Relaxed point defects in ZrAl4C4 (P-3m1)

Each is one defect in a periodic cell, named by the atoms that it adds and removes. Nearby atoms may have rearranged, and its site needn't be the most stable one. Unless it was free, the lattice is the bulk crystal's, which may come from another functional.

Ge in place of one C atom (Al56C55GeZr14), relaxed in r2SCAN:
126
Lattice="-8.3507 -2.8928 0 1.6701 8.6784 0 5.0104 14.4639 -21.993" pbc="T T T"
Zr 0 13.502 -20.641
Zr 3.341 13.502 -20.639
Zr -1.671 16.394 -20.64
Zr 1.669 16.395 -20.64
Zr 5.009 16.393 -20.639
Zr -0.002 19.288 -20.639
Zr 3.339 19.287 -20.639
C -1.67 12.533 -19.243
C 1.672 12.534 -19.241
C 0.001 15.426 -19.24
C 3.342 15.426 -19.242
C -1.669 18.32 -19.243
C 1.671 18.319 -19.241
C 5.012 18.318 -19.24
Al -0.003 11.573 -18.353
Al -1.669 14.459 -18.353
Al 1.674 14.465 -18.353
Al -0.003 17.357 -18.353
Al 3.34 17.351 -18.353
Al 5.015 20.251 -18.353
Al -3.34 11.57 -18.34
C -3.339 11.57 -16.404
C 0 11.571 -16.422
C 3.343 11.571 -16.422
C -1.669 14.465 -16.42
C 1.67 14.461 -16.421
C 0.003 17.355 -16.421
C 3.342 17.354 -16.422
Al -3.336 9.649 -16.089
Al 0.001 9.643 -16.125
Al -1.677 12.533 -16.089
Al 1.672 12.534 -16.125
Al 0.001 15.427 -16.123
Al 3.346 15.421 -16.089
Al 5.011 18.319 -16.125
Al -1.654 8.669 -14.294
Al 0.012 11.568 -14.301
Al 3.334 11.562 -14.301
Al -1.669 14.481 -14.294
Al 1.656 14.454 -14.294
Al 3.338 17.366 -14.301
Al -3.339 11.57 -14.163
C -5.014 6.746 -13.93
C -3.336 9.609 -13.945
C 0.001 9.647 -13.93
C 1.676 12.532 -13.93
C -1.643 12.554 -13.945
C 0.001 15.427 -13.911
C 3.311 15.441 -13.944
Al -1.67 6.75 -11.984
Al -5.034 6.755 -12.016
Al -3.332 9.414 -12.041
Al 0.017 9.66 -12.016
Al 1.677 12.512 -12.016
Al -1.477 12.656 -12.041
Al 3.139 15.535 -12.041
C -3.326 5.856 -10.994
C -1.617 8.631 -10.994
C 1.617 8.726 -10.999
C 3.326 11.501 -10.999
Ge -3.34 11.571 -10.997
C 0.068 11.594 -10.999
C 1.602 14.441 -10.994
Al -5.019 5.049 -9.952
Al -3.317 7.709 -9.977
Al -0.017 7.697 -9.977
Al -1.468 10.501 -9.952
Al 1.67 10.607 -10.009
Al 3.147 13.379 -9.952
Al -0.007 13.523 -9.977
C -1.676 4.825 -8.064
C -3.336 7.718 -8.063
C -0.001 7.709 -8.064
C 1.669 10.608 -8.082
C -5.015 4.855 -8.049
C -1.641 10.594 -8.049
C 3.313 13.481 -8.048
Al -5.011 2.894 -7.83
Al -3.334 5.794 -7.692
Al -0.012 5.789 -7.692
Al -5.011 8.662 -7.699
Al -1.668 8.669 -7.692
Al 1.654 8.688 -7.699
Al 0.014 11.581 -7.699
Al -6.674 1.931 -5.904
Al -5.014 4.815 -5.904
Al -1.672 4.823 -5.868
Al -3.341 7.716 -5.868
Al -0.001 7.714 -5.868
Al -1.676 10.614 -5.904
Al 1.669 10.608 -5.87
C -5.012 2.894 -5.589
C -1.67 2.895 -5.572
C -3.343 5.786 -5.571
C 0 5.786 -5.571
C -5.011 8.678 -5.573
C -1.672 8.681 -5.571
C 1.667 8.68 -5.572
Al -5.011 2.894 -3.653
Al -6.682 0.005 -3.64
Al -1.674 2.891 -3.64
Al -3.345 5.784 -3.64
Al 0.003 5.784 -3.64
Al -1.67 8.684 -3.64
Al 1.673 8.678 -3.64
C -6.681 1.931 -2.75
C -3.342 1.931 -2.751
C -0.001 1.931 -2.753
C -5.012 4.822 -2.75
C -1.672 4.823 -2.752
C -3.342 7.717 -2.753
C -0.001 7.716 -2.752
Zr -5.009 0.964 -1.354
Zr -1.669 0.962 -1.353
Zr -6.679 3.854 -1.354
Zr -3.341 3.855 -1.354
Zr 0 3.855 -1.352
Zr -5.009 6.748 -1.353
Zr -1.669 6.748 -1.354
C -6.681 0 0
C -3.34 0 0
C 0 0 0
C -5.011 2.892 0
C -1.67 2.893 0
C -3.34 5.786 0
C 0 5.785 0
